Relaxed structures from a DFT study of interstitial O in amorphous InGaZnO4 (cooled at 270 K/ps)

They can include metastable forms and reference structures, such as a clean host or a free molecule. Learned potentials proposed many of the starting structures, and made any amorphous part.

A periodic cell (Ga24In24O97Zn24), relaxed in r2SCAN:
169
Lattice="13.0541 0 0 0 13.0541 0 0 0 13.0541" pbc="T T T"
O 11.285 4.184 0.178
O 9.788 1.994 0.345
O 4.356 11.851 0.273
In 4.713 6.793 0.483
O 10.036 11.779 0.472
O 7.205 10.277 0.636
O 9.696 8.204 0.782
Zn 3.742 3.45 0.958
O 0.349 12.21 1.046
In 2.532 12.71 1.028
Zn 6.831 4.586 1.054
O 4.745 9.181 1.115
O 0.106 2.294 1.224
O 2.253 10.079 1.182
Ga 11.33 2.658 1.291
In 9.142 10.126 1.335
Zn 9.475 0.335 1.382
O 8.861 4.886 1.383
Ga 0.467 10.176 1.544
O 3.135 1.63 1.662
Zn 6.653 1.721 1.731
O 6.375 6.352 1.688
Zn 12.241 7.047 1.668
O 0.403 5.375 1.896
In 5.598 11.089 1.881
O 5.696 3.363 2.049
Zn 9.394 6.699 1.97
O 3.267 7.043 2.093
Ga 3.225 8.893 2.204
O 13.021 8.603 2.411
O 5.782 0.128 2.504
O 11.084 0.624 2.582
O 2.853 4.269 2.589
O 8.309 1.214 2.678
Ga 2.009 5.893 2.716
Ga 12.642 12.799 2.669
In 1.618 2.484 2.831
O 3.231 12.114 2.904
O 11.012 3.318 3.01
Zn 9.207 4.241 3.15
O 11.047 6.459 3.134
O 10.027 9.992 3.187
O 0.078 11.075 3.303
Zn 4.144 0.716 3.419
Ga 6.669 6.441 3.474
Zn 4.573 3.911 3.583
O 6.894 10.931 3.555
O 8.466 6.129 3.74
O 0.755 0.644 3.821
In 12.428 4.806 3.768
O 3.441 9.152 3.947
In 11.951 9.323 4.017
O 6.328 8.104 4.128
Zn 1.808 11.991 4.137
In 7.109 0 4.161
In 9.974 1.562 4.168
O 1.087 6.219 4.301
O 3.627 2.329 4.356
O 5.237 5.61 4.352
O 0.729 3.282 4.62
Ga 9.501 10.888 4.702
O 9.103 12.663 4.671
O 9.073 3.362 4.826
Ga 6.713 9.708 4.92
In 10.029 6.534 5.144
In 4.508 7.649 5.114
Zn 13.027 1.64 5.436
Zn 2.314 9.674 5.421
O 5.242 12.789 5.377
O 6.944 1.823 5.487
O 0.463 8.966 5.506
O 11.188 10.959 5.543
O 11.474 5.108 5.592
O 10.89 8.374 5.634
Ga 1.232 7.246 5.804
O 8.311 9.985 5.791
O 2.4 11.52 5.906
O 11.205 1.457 5.955
O 5.242 9.652 6.029
In 2.581 2.965 6.066
Ga 7.914 3.23 6.214
O 3.246 4.923 6.308
Zn 5.096 5.006 6.343
O 2.852 7.974 6.306
Ga 5.563 1.169 6.478
Zn 4.397 11.42 6.464
Zn 10.8 12.549 6.542
Zn 12.126 9.712 6.74
O 6.838 4.549 6.805
O 1.325 1.312 6.904
O 8.957 6.93 6.876
Zn 9.369 8.8 6.935
O 5.404 6.935 7.051
O 4.258 2.224 7.204
Zn 1.158 12.404 7.154
O 9.287 0.354 7.348
In 12.497 4.723 7.279
O 0.744 6.459 7.393
O 12.331 12.267 7.726
Ga 10.367 1.846 7.789
O 8.978 3.131 7.81
O 1.276 3.768 7.788
In 7.278 6.394 7.868
Zn 2.454 5.414 7.987
In 5.017 8.785 8.043
O 6.208 0.641 8.157
O 4.754 10.875 8.32
O 11.774 3.016 8.363
O 12.642 9.26 8.506
Zn 7.937 12.926 8.504
Ga 1.217 2.148 8.655
O 9.735 9.722 8.661
O 1.967 11.689 8.711
O 7.015 8.432 8.761
Zn 12.836 7.264 8.991
O 11.776 5.686 9.054
In 4.727 1.67 9.187
O 3.352 8.528 9.225
In 1.721 9.783 9.409
Ga 12.083 12.918 9.434
O 10.581 0.929 9.513
Ga 8.495 3.682 9.515
O 7.538 5.232 9.593
Ga 8.11 9.669 9.559
O 7.413 11.405 9.602
Ga 11.279 9.797 9.673
O 0.525 0.889 9.837
O 2.758 2.156 9.772
O 2.997 5.453 9.796
Ga 5.554 11.388 9.847
Ga 11.663 4.099 9.944
O 8.039 2.072 10.417
O 0.902 8.024 10.396
In 2.374 12.745 10.424
Zn 2.78 7.184 10.452
O 11.777 11.387 10.456
O 4.619 12.91 10.472
O 5.256 3.007 10.652
O 10.008 3.761 10.728
O 11.27 8.532 11.008
O 13.018 3.686 11.059
In 3.418 3.967 11.127
O 2.184 10.762 11.233
O 8.428 9.092 11.324
O 5.452 10.13 11.257
In 10.065 1.648 11.376
Zn 7.304 6.067 11.351
Ga 6.769 2.686 11.636
O 9.231 6.239 11.83
O 11.911 0.756 12.011
Ga 9.84 7.925 11.993
Ga 0.006 8.256 12.031
O 6.165 7.436 12.097
O 2.184 0.571 12.248
In 0.635 1.943 12.166
Ga 6.755 9.187 12.236
Zn 5.149 0.174 12.329
O 7.579 4.202 12.305
O 3.036 7.77 12.323
In 3.622 9.972 12.446
In 11.908 11.797 12.54
O 2.001 3.651 12.655
Ga 9.554 4.611 12.675
O 4.515 4.815 12.808
In 0.229 4.922 12.844
O 12.252 6.781 12.803
O 6.44 1.383 12.86
O 1.681 7.42 12.87
O 12.661 9.854 12.958

A periodic cell (Ga24In24O97Zn24), relaxed in HSE06:
169
Lattice="13.0541 0 0 0 13.0541 0 0 0 13.0541" pbc="T T T"
O 11.254 4.212 0.187
O 9.821 1.976 0.34
O 4.354 11.866 0.293
In 4.709 6.792 0.474
O 10.054 11.764 0.478
O 7.222 10.274 0.648
O 9.696 8.208 0.78
Zn 3.722 3.464 0.948
In 2.517 12.714 1.029
Zn 6.823 4.594 1.061
O 4.751 9.209 1.129
O 0.338 12.21 1.054
O 0.09 2.322 1.204
O 2.254 10.078 1.198
Ga 11.321 2.689 1.29
In 9.157 10.124 1.334
Zn 9.503 0.333 1.39
O 8.844 4.886 1.387
Ga 0.469 10.18 1.541
O 3.098 1.638 1.651
Zn 6.658 1.711 1.729
O 6.348 6.351 1.699
Zn 12.244 7.038 1.668
O 0.402 5.368 1.888
In 5.617 11.097 1.873
O 5.689 3.355 2.034
Zn 9.383 6.698 1.97
O 3.258 7.045 2.068
Ga 3.236 8.892 2.204
O 12.964 8.627 2.398
O 5.779 0.126 2.513
O 11.08 0.605 2.618
O 2.843 4.265 2.579
O 8.308 1.195 2.68
Ga 2.009 5.888 2.698
Ga 12.639 12.791 2.679
In 1.595 2.491 2.818
O 3.203 12.145 2.899
O 11.016 3.317 3.012
O 11.034 6.426 3.122
Zn 9.227 4.251 3.16
O 10.015 10.021 3.19
O 0.081 11.077 3.307
Zn 4.128 0.75 3.364
Ga 6.662 6.448 3.478
Zn 4.569 3.917 3.566
O 6.869 10.935 3.557
O 8.459 6.134 3.746
O 0.746 0.654 3.814
In 12.429 4.805 3.767
O 3.442 9.141 3.944
In 11.936 9.355 4.011
O 6.327 8.106 4.136
In 9.958 1.544 4.176
Zn 1.808 12.015 4.151
In 7.094 13.051 4.168
O 1.087 6.207 4.279
O 3.633 2.336 4.352
O 5.228 5.621 4.351
O 0.726 3.282 4.597
Ga 9.492 10.898 4.716
O 9.075 12.664 4.686
O 9.067 3.339 4.823
Ga 6.703 9.715 4.915
In 10.032 6.537 5.136
In 4.516 7.667 5.12
Zn 13.024 1.655 5.434
Zn 2.293 9.648 5.407
O 5.286 12.759 5.42
O 6.937 1.82 5.499
O 0.446 8.935 5.485
O 11.488 5.133 5.589
O 10.867 8.38 5.603
O 11.176 10.948 5.558
Ga 1.224 7.221 5.785
O 8.298 9.983 5.783
O 2.389 11.491 5.907
O 11.2 1.451 5.951
O 5.24 9.638 6.035
In 2.603 2.936 6.064
Ga 7.909 3.227 6.21
O 3.259 4.87 6.341
Zn 5.103 5.032 6.335
O 2.842 7.94 6.273
Ga 5.582 1.145 6.504
Zn 4.389 11.401 6.467
Zn 10.834 12.547 6.56
Zn 12.115 9.654 6.729
O 6.847 4.558 6.791
O 1.342 1.311 6.891
O 8.959 6.923 6.863
Zn 9.346 8.796 6.929
O 5.423 6.946 7.051
O 4.245 2.161 7.216
Zn 1.175 12.401 7.176
In 12.481 4.728 7.284
O 9.315 0.327 7.379
O 0.737 6.445 7.377
O 12.352 12.293 7.748
Ga 10.355 1.844 7.79
O 8.948 3.106 7.814
O 1.244 3.75 7.784
In 7.289 6.384 7.855
Zn 2.43 5.384 7.991
In 5.047 8.784 8.049
O 6.227 0.66 8.19
O 11.722 3.052 8.349
O 4.784 10.861 8.326
O 12.639 9.26 8.505
Zn 7.943 12.917 8.515
Ga 1.257 2.133 8.644
O 9.738 9.701 8.668
O 1.992 11.681 8.729
O 7.029 8.423 8.763
Zn 12.854 7.271 8.985
O 11.796 5.691 9.062
In 4.734 1.671 9.199
O 3.364 8.524 9.19
In 1.755 9.783 9.419
O 10.6 0.958 9.525
Ga 8.493 3.679 9.516
Ga 12.087 12.933 9.453
O 7.541 5.234 9.579
Ga 8.117 9.663 9.564
O 7.416 11.391 9.611
Ga 11.285 9.796 9.675
O 0.549 0.89 9.823
O 2.775 2.166 9.772
O 2.989 5.455 9.801
Ga 11.65 4.105 9.938
Ga 5.56 11.382 9.856
O 8.052 2.086 10.438
Zn 2.804 7.197 10.443
O 0.919 8.042 10.388
In 2.38 12.735 10.435
O 11.765 11.392 10.455
O 4.618 12.905 10.471
O 5.252 3.002 10.664
O 10 3.775 10.73
O 11.275 8.541 11.018
O 12.968 3.665 11.084
In 3.418 3.975 11.118
O 2.222 10.759 11.231
Zn 7.303 6.077 11.337
O 8.424 9.092 11.327
O 5.456 10.145 11.282
In 10.086 1.67 11.376
Ga 6.771 2.689 11.641
O 9.223 6.257 11.832
O 11.924 0.737 11.981
Ga 9.841 7.938 11.991
Ga 0.036 8.261 12.03
O 6.167 7.444 12.111
O 2.158 0.554 12.248
In 0.63 1.937 12.16
Ga 6.758 9.192 12.247
Zn 5.155 0.168 12.325
O 7.569 4.212 12.305
O 3.053 7.806 12.314
In 3.632 9.99 12.471
In 11.907 11.791 12.535
O 1.986 3.652 12.621
Ga 9.531 4.633 12.675
O 4.487 4.832 12.796
In 0.203 4.897 12.848
O 12.302 6.779 12.796
O 6.442 1.382 12.854
O 1.73 7.478 12.855
O 12.693 9.868 12.939

A periodic cell (Ga24In24O97Zn24, charge -1, net moment 1 μB), relaxed in r2SCAN:
169
Lattice="13.0541 0 0 0 13.0541 0 0 0 13.0541" pbc="T T T"
O 11.301 4.183 0.165
O 9.802 2 0.349
O 4.37 11.844 0.261
In 4.723 6.818 0.411
O 10.05 11.796 0.464
O 7.219 10.355 0.618
O 9.543 8.211 0.813
Zn 3.712 3.439 0.943
Zn 6.775 4.596 1.015
O 0.346 12.191 1.042
In 2.535 12.663 1.004
O 0.103 2.254 1.239
O 4.792 9.232 1.222
O 2.247 10.059 1.164
Ga 11.344 2.669 1.286
In 9.132 10.161 1.34
Zn 9.49 0.342 1.388
O 8.845 4.889 1.384
Ga 0.467 10.152 1.53
O 3.122 1.607 1.665
Zn 6.663 1.734 1.737
O 6.316 6.334 1.702
Zn 12.185 7.032 1.683
O 0.323 5.348 1.905
In 5.599 11.099 1.894
Zn 9.339 6.706 1.995
O 3.187 7.049 2.012
O 5.688 3.358 2.061
Ga 3.235 8.889 2.196
O 12.994 8.587 2.4
O 5.787 0.14 2.509
O 11.085 0.59 2.607
O 2.815 4.273 2.568
O 8.317 1.218 2.68
Ga 1.957 5.9 2.666
Ga 12.653 12.784 2.67
In 1.608 2.475 2.833
O 3.243 12.109 2.895
O 11 3.304 3.006
Zn 9.186 4.231 3.143
O 11.001 6.44 3.161
O 10.034 10.021 3.184
O 0.096 11.06 3.3
Zn 4.129 0.746 3.366
Ga 6.635 6.437 3.475
Zn 4.542 3.932 3.561
O 6.906 10.938 3.57
O 0.761 0.629 3.829
In 12.409 4.791 3.785
O 8.427 6.109 3.757
O 3.416 9.127 3.951
In 11.944 9.329 4.005
Zn 1.828 11.977 4.132
In 7.107 0.002 4.166
In 9.982 1.559 4.171
O 6.331 8.1 4.152
O 3.613 2.341 4.349
O 1.07 6.201 4.285
O 5.201 5.618 4.36
O 0.724 3.273 4.628
Ga 9.499 10.896 4.709
O 9.099 12.669 4.682
O 9.078 3.36 4.828
Ga 6.707 9.714 4.929
In 10.014 6.523 5.146
In 4.503 7.658 5.128
Zn 13.04 1.626 5.446
Zn 2.302 9.663 5.428
O 5.253 12.771 5.397
O 6.935 1.831 5.472
O 0.453 8.948 5.484
O 11.19 10.959 5.549
O 11.467 5.104 5.613
O 10.872 8.374 5.615
Ga 1.229 7.23 5.782
O 8.309 9.988 5.793
O 2.402 11.509 5.91
O 11.215 1.463 5.955
O 5.24 9.648 6.049
In 2.583 2.982 6.069
Ga 7.91 3.23 6.208
O 3.241 4.936 6.338
Zn 5.091 5.012 6.347
O 2.837 7.958 6.299
Ga 5.562 1.169 6.47
Zn 4.398 11.411 6.488
Zn 10.814 12.551 6.548
Zn 12.115 9.673 6.722
O 6.84 4.558 6.789
O 1.349 1.315 6.904
O 8.967 6.927 6.888
Zn 9.363 8.801 6.934
O 5.407 6.936 7.064
O 4.269 2.236 7.198
Zn 1.165 12.402 7.156
O 9.297 0.365 7.335
In 12.507 4.736 7.295
O 0.741 6.465 7.383
O 12.343 12.308 7.73
Ga 10.374 1.855 7.784
O 8.97 3.126 7.804
O 1.285 3.773 7.805
In 7.281 6.397 7.869
Zn 2.459 5.453 8.018
O 6.232 0.653 8.143
In 5.016 8.777 8.081
O 4.755 10.87 8.349
O 11.758 3.04 8.363
O 12.654 9.272 8.482
Zn 7.958 12.923 8.492
O 9.745 9.754 8.628
Ga 1.253 2.146 8.655
O 1.971 11.709 8.721
O 7.036 8.435 8.766
Zn 12.892 7.29 9.001
O 11.817 5.707 9.081
In 4.761 1.68 9.183
O 3.3 8.455 9.158
In 1.767 9.799 9.44
Ga 12.101 12.944 9.443
O 10.583 0.936 9.509
Ga 8.502 3.672 9.514
O 7.546 5.222 9.58
Ga 8.146 9.662 9.579
Ga 11.291 9.825 9.634
O 7.45 11.407 9.579
O 0.536 0.918 9.845
O 2.789 2.133 9.769
O 2.939 5.486 9.838
Ga 11.668 4.112 9.95
Ga 5.598 11.394 9.854
O 8.042 2.064 10.418
O 0.893 8.097 10.433
O 11.792 11.402 10.445
In 2.418 12.766 10.426
O 4.67 12.928 10.47
O 5.277 3.037 10.627
Zn 2.779 7.216 10.594
O 10.015 3.749 10.719
O 11.254 8.548 10.945
O 13.02 3.704 11.071
In 3.434 3.991 11.131
O 2.279 10.798 11.234
Zn 7.36 6.085 11.326
O 8.52 9.108 11.328
O 5.545 10.143 11.251
In 10.07 1.648 11.376
Ga 6.77 2.694 11.633
O 9.265 6.209 11.796
O 11.919 0.76 12
Ga 12.908 8.222 12.007
Ga 9.947 7.855 12.071
In 0.645 1.956 12.173
O 6.331 7.443 12.159
O 3.406 7.861 12.242
Ga 6.854 9.203 12.234
Zn 5.189 0.153 12.338
O 2.175 0.568 12.254
O 7.593 4.198 12.301
In 3.701 9.916 12.429
In 11.916 11.797 12.531
O 2.019 3.626 12.654
Ga 9.558 4.612 12.689
O 4.561 4.781 12.814
In 0.226 4.976 12.816
O 1.091 6.938 12.798
O 11.801 6.904 12.848
O 6.45 1.395 12.862
O 12.642 9.843 12.949

A periodic cell (Ga24In24O97Zn24, charge -1, net moment 1 μB), relaxed in HSE06:
169
Lattice="13.0541 0 0 0 13.0541 0 0 0 13.0541" pbc="T T T"
O 11.249 4.265 0.19
O 9.816 2.008 0.334
O 4.385 11.846 0.278
In 4.738 6.887 0.43
O 10.052 11.778 0.499
O 7.206 10.4 0.626
O 9.359 8.232 0.823
Zn 3.742 3.419 0.953
Zn 6.728 4.631 1.004
O 0.318 12.195 1.05
In 2.528 12.626 0.995
O 0.109 2.469 1.116
O 4.782 9.246 1.25
O 2.24 10.081 1.167
Ga 11.314 2.722 1.268
Zn 9.521 0.358 1.383
O 8.804 4.916 1.393
In 9.096 10.178 1.375
Ga 0.459 10.158 1.517
O 3.077 1.586 1.656
Zn 6.679 1.735 1.734
O 6.278 6.348 1.741
Zn 12.211 7.005 1.719
In 5.594 11.111 1.904
O 5.664 3.346 2.042
O 0.33 5.348 1.951
Zn 9.318 6.731 2.016
O 3.117 7.072 1.968
Ga 3.215 8.901 2.197
O 12.979 8.608 2.398
O 5.797 0.148 2.521
O 2.812 4.269 2.548
O 11.115 0.634 2.597
O 8.329 1.218 2.676
Ga 1.97 5.895 2.704
Ga 12.634 12.754 2.681
In 1.593 2.484 2.805
O 3.248 12.113 2.884
O 11.005 3.317 3.001
Zn 9.207 4.264 3.144
O 10.985 6.409 3.18
O 10.037 10.041 3.19
Zn 4.121 0.771 3.311
O 0.095 11.057 3.309
Ga 6.634 6.448 3.501
Zn 4.541 3.94 3.556
O 6.892 10.943 3.567
O 0.759 0.64 3.783
In 12.408 4.785 3.815
O 8.42 6.119 3.787
O 3.406 9.11 3.951
In 11.942 9.34 4.004
Zn 1.841 12.004 4.126
In 7.113 0.003 4.164
In 9.976 1.566 4.162
O 6.333 8.106 4.178
O 3.617 2.345 4.338
O 1.084 6.182 4.31
O 5.184 5.632 4.366
O 0.728 3.267 4.589
Ga 9.507 10.901 4.72
O 9.103 12.67 4.657
O 9.092 3.364 4.822
Ga 6.701 9.729 4.93
In 4.511 7.683 5.142
In 10.025 6.513 5.16
Zn 13.043 1.634 5.412
Zn 2.279 9.642 5.418
O 5.309 12.752 5.433
O 6.956 1.837 5.458
O 0.44 8.909 5.48
O 11.503 5.129 5.647
O 10.85 8.379 5.587
O 11.192 10.949 5.558
Ga 1.236 7.207 5.803
O 8.302 10.001 5.785
O 11.219 1.468 5.929
O 2.396 11.489 5.896
In 2.62 2.943 6.073
O 5.242 9.648 6.056
Ga 7.919 3.242 6.197
Zn 5.095 5.033 6.345
O 2.839 7.945 6.288
O 3.247 4.884 6.371
Ga 5.607 1.165 6.473
Zn 4.398 11.406 6.49
Zn 10.848 12.563 6.534
Zn 12.102 9.617 6.714
O 1.36 1.287 6.849
O 6.854 4.575 6.764
O 8.972 6.92 6.888
Zn 9.338 8.799 6.919
O 5.417 6.948 7.067
O 4.313 2.229 7.19
Zn 1.162 12.372 7.156
O 9.325 0.359 7.325
In 12.523 4.725 7.332
O 0.764 6.438 7.405
O 12.345 12.333 7.74
Ga 10.363 1.86 7.781
O 8.953 3.118 7.802
O 1.286 3.714 7.832
In 7.286 6.395 7.856
Zn 2.454 5.4 8.04
O 6.282 0.68 8.144
In 5.032 8.78 8.089
O 11.722 3.057 8.364
O 4.772 10.865 8.358
O 12.644 9.255 8.479
Zn 7.987 12.906 8.481
Ga 1.275 2.053 8.611
O 9.739 9.743 8.61
O 1.949 11.698 8.731
O 7.039 8.427 8.769
Zn 12.925 7.295 9.026
O 11.887 5.686 9.126
O 3.305 8.46 9.132
In 4.809 1.672 9.175
O 10.557 0.945 9.514
Ga 8.509 3.688 9.509
In 1.8 9.811 9.467
Ga 12.068 12.941 9.452
O 7.532 5.226 9.563
Ga 8.157 9.651 9.577
Ga 11.282 9.82 9.613
O 7.471 11.393 9.56
O 2.812 1.857 9.666
O 0.485 0.929 9.849
O 2.975 5.5 9.852
Ga 5.629 11.381 9.856
Ga 11.683 4.095 9.974
O 8.038 2.098 10.426
O 11.746 11.397 10.439
In 2.496 12.779 10.387
O 0.905 8.149 10.464
O 4.751 12.924 10.475
O 5.254 3.036 10.636
Zn 2.804 7.255 10.594
O 10.014 3.762 10.713
O 11.221 8.544 10.915
O 12.977 3.61 11.13
In 3.54 4.113 11.193
O 2.389 10.819 11.204
Zn 7.355 6.117 11.303
O 8.528 9.135 11.327
O 5.58 10.154 11.263
In 10.069 1.677 11.368
Ga 6.772 2.711 11.635
O 9.248 6.236 11.769
O 11.881 0.727 12.001
Ga 12.823 8.235 11.979
In 0.642 1.854 12.078
Ga 9.933 7.871 12.114
O 2.131 0.479 12.244
O 6.354 7.469 12.185
O 3.431 7.885 12.244
Zn 5.248 0.115 12.34
O 7.574 4.221 12.299
Ga 6.887 9.223 12.251
In 3.743 9.916 12.43
In 11.883 11.782 12.526
O 2.114 3.541 12.585
Ga 9.518 4.672 12.699
O 0.777 6.72 12.658
O 6.457 1.413 12.86
In 0.277 4.705 12.948
O 4.603 4.837 12.865
O 12.677 9.872 12.915
O 11.628 7.128 12.967

A periodic cell (Ga24In24O97Zn24, charge -1, net moment 1 μB), relaxed in r2SCAN:
169
Lattice="13.0541 0 0 0 13.0541 0 0 0 13.0541" pbc="T T T"
O 11.201 4.235 0.205
O 4.311 11.794 0.224
O 9.779 1.969 0.323
In 4.641 6.851 0.436
O 9.961 11.775 0.449
O 7.138 10.316 0.642
O 9.56 8.202 0.797
Zn 3.712 3.444 0.947
Zn 6.668 4.598 0.946
O 0.295 12.178 1.048
In 2.52 12.657 1.013
O 2.17 10.04 1.148
O 0.077 2.397 1.163
O 4.701 9.216 1.249
Ga 11.286 2.659 1.266
O 8.733 4.861 1.349
Zn 9.461 0.323 1.393
In 9.05 10.149 1.388
Ga 0.393 10.133 1.555
O 3.09 1.581 1.654
Zn 6.669 1.738 1.727
O 6.237 6.326 1.689
Zn 12.235 6.968 1.758
In 5.492 11.084 1.946
O 5.636 3.33 2.022
O 0.386 5.293 1.99
Zn 9.305 6.67 1.96
O 3.072 7.061 2.008
Ga 3.158 8.904 2.26
O 12.873 8.608 2.435
O 5.8 0.137 2.482
O 11.081 0.591 2.584
O 2.837 4.254 2.6
O 8.323 1.235 2.69
Ga 12.626 12.753 2.692
In 1.621 2.459 2.846
Ga 1.983 5.869 2.815
O 3.344 12.028 2.828
O 10.976 3.259 2.993
Zn 9.174 4.226 3.089
O 10.95 6.261 3.067
O 10.059 10.097 3.155
O 0.112 11.054 3.325
Zn 4.154 0.679 3.436
Ga 6.573 6.438 3.46
Zn 4.554 3.885 3.579
O 6.869 10.924 3.583
O 8.367 6.115 3.711
O 0.787 0.605 3.777
In 12.385 4.735 3.812
O 3.218 9.089 4.036
Zn 1.86 11.854 4.011
In 7.134 0 4.15
O 6.238 8.107 4.126
In 9.98 1.575 4.175
In 11.96 9.341 4.156
O 3.584 2.3 4.346
O 5.159 5.599 4.347
O 1.046 6.221 4.377
O 0.707 3.233 4.628
Ga 9.505 10.872 4.715
O 9.12 12.664 4.692
O 9.125 3.428 4.817
Ga 6.725 9.676 4.941
In 9.934 6.417 5.127
In 4.418 7.663 5.118
O 5.314 12.886 5.347
Zn 0.001 1.539 5.425
O 10.765 8.247 5.429
O 7.014 1.882 5.463
O 11.442 5.048 5.629
O 0.438 9.003 5.589
O 11.176 10.895 5.604
O 2.68 11.69 5.691
Zn 2.294 9.786 5.802
O 8.325 9.949 5.793
Ga 1.201 7.31 5.851
O 11.22 1.438 5.955
In 2.575 2.992 6.077
O 5.263 9.681 6.081
Ga 7.97 3.282 6.207
O 3.22 4.965 6.303
Zn 5.083 4.984 6.346
Ga 5.606 1.283 6.448
O 2.846 7.976 6.43
Zn 4.518 11.498 6.44
Zn 10.741 12.526 6.535
O 6.861 4.582 6.77
O 1.311 1.296 6.91
O 8.982 6.918 6.918
Zn 9.567 8.784 6.87
O 5.384 6.926 7.008
Zn 12.619 10.264 7.009
O 4.344 2.412 7.153
Zn 1.66 12.452 7.204
In 12.521 4.704 7.284
O 9.264 0.385 7.351
O 0.729 6.456 7.425
O 1.455 10.583 7.654
O 12.262 12.183 7.726
Ga 10.404 1.825 7.789
O 9.067 3.173 7.796
O 1.293 3.757 7.768
In 7.261 6.428 7.841
Zn 2.459 5.455 8.001
In 4.898 8.738 8.031
O 6.18 0.678 8.113
O 11.899 2.917 8.401
O 4.591 10.902 8.362
O 3.198 12.923 8.403
Zn 7.886 12.97 8.483
O 12.42 9.075 8.585
O 9.619 9.683 8.637
Ga 1.105 2.138 8.66
O 6.874 8.402 8.794
Zn 12.789 7.204 9.014
In 4.575 1.583 9.109
O 11.774 5.598 9.078
O 3.343 8.373 9.279
In 1.668 9.56 9.366
Ga 12.04 12.812 9.426
O 10.599 0.907 9.507
Ga 8.494 3.681 9.491
Ga 7.993 9.659 9.49
O 7.34 11.402 9.511
O 7.513 5.216 9.556
O 0.578 0.671 9.737
Ga 11.12 9.729 9.681
O 2.643 2.238 9.815
O 2.926 5.448 9.829
Ga 5.509 11.402 9.863
Ga 11.67 4.027 9.968
O 8.041 2.043 10.356
In 2.478 12.781 10.39
O 0.847 7.939 10.543
O 11.652 11.314 10.474
O 5.211 2.913 10.596
O 4.736 12.937 10.581
O 9.996 3.729 10.721
Zn 2.855 7.121 10.66
O 2.249 10.794 10.956
O 12.982 3.587 11.119
In 3.421 3.935 11.101
O 11.082 8.48 11.072
O 5.423 10.125 11.238
Zn 7.242 6.031 11.304
O 8.346 9.168 11.287
In 10.036 1.614 11.355
Ga 6.732 2.622 11.559
O 9.185 6.213 11.804
O 11.9 0.726 11.97
Ga 9.585 7.946 12.014
Ga 12.756 8.284 11.952
O 2.124 0.479 12.242
In 0.643 1.873 12.166
O 7.526 4.156 12.238
O 6.261 7.43 12.157
Ga 6.701 9.215 12.246
O 3.246 7.868 12.319
Zn 5.281 0.083 12.42
In 3.57 9.914 12.395
In 11.836 11.788 12.546
O 2.029 3.611 12.666
Ga 9.463 4.587 12.667
O 4.541 4.801 12.79
O 6.538 1.355 12.856
O 12.633 6.765 12.915
O 12.61 9.85 12.937
In 0.208 4.748 12.964
